Relaxed structures: LaZrSbO6

In LaZrSbO6, every La atom was replaced by Y, Ce or Lu. Each began in the structure of LaZrSbO6, and the atoms and the lattice relaxed within its symmetry.

LaZrSbO6 (P312), relaxed in PBEsol (VASP):
{"group": "P312", "cell": {"a": 5.41, "c": 5.103}, "sites": [["La", "1a", 0, 0, 0], ["O", "6l", 0.3722, 0.0134, 0.282], ["Sb", "1f", "2/3", "1/3", 0.5], ["Zr", "1d", "1/3", "2/3", 0.5]]}

LaZrSbO6 (P312), relaxed in vdW-DF-C09 (SIESTA):
{"group": "P312", "cell": {"a": 5.46, "c": 5.103}, "sites": [["La", "1a", 0, 0, 0], ["O", "6l", 0.372, 0.0092, 0.2777], ["Sb", "1f", "2/3", "1/3", 0.5], ["Zr", "1d", "1/3", "2/3", 0.5]]}

LuZrSbO6 (P312), relaxed in PBEsol (VASP):
{"group": "P312", "cell": {"a": 5.337, "c": 4.714}, "sites": [["Lu", "1a", 0, 0, 0], ["O", "6l", 0.3565, 0.0134, 0.269], ["Sb", "1f", "2/3", "1/3", 0.5], ["Zr", "1d", "1/3", "2/3", 0.5]]}

LuZrSbO6 (P312), relaxed in vdW-DF-C09 (SIESTA):
{"group": "P312", "cell": {"a": 5.385, "c": 4.69}, "sites": [["Lu", "1a", 0, 0, 0], ["O", "6l", 0.3544, 0.0089, 0.2642], ["Sb", "1f", "2/3", "1/3", 0.5], ["Zr", "1d", "1/3", "2/3", 0.5]]}

LuZrSbO6 (P312), held on the lattice of LaZrSbO6, relaxed in PBEsol (VASP):
{"group": "P312", "cell": {"a": 5.41, "c": 5.103}, "sites": [["Lu", "1a", 0, 0, 0], ["O", "6l", 0.3565, 0.0131, 0.281], ["Sb", "1f", "2/3", "1/3", 0.5], ["Zr", "1d", "1/3", "2/3", 0.5]]}
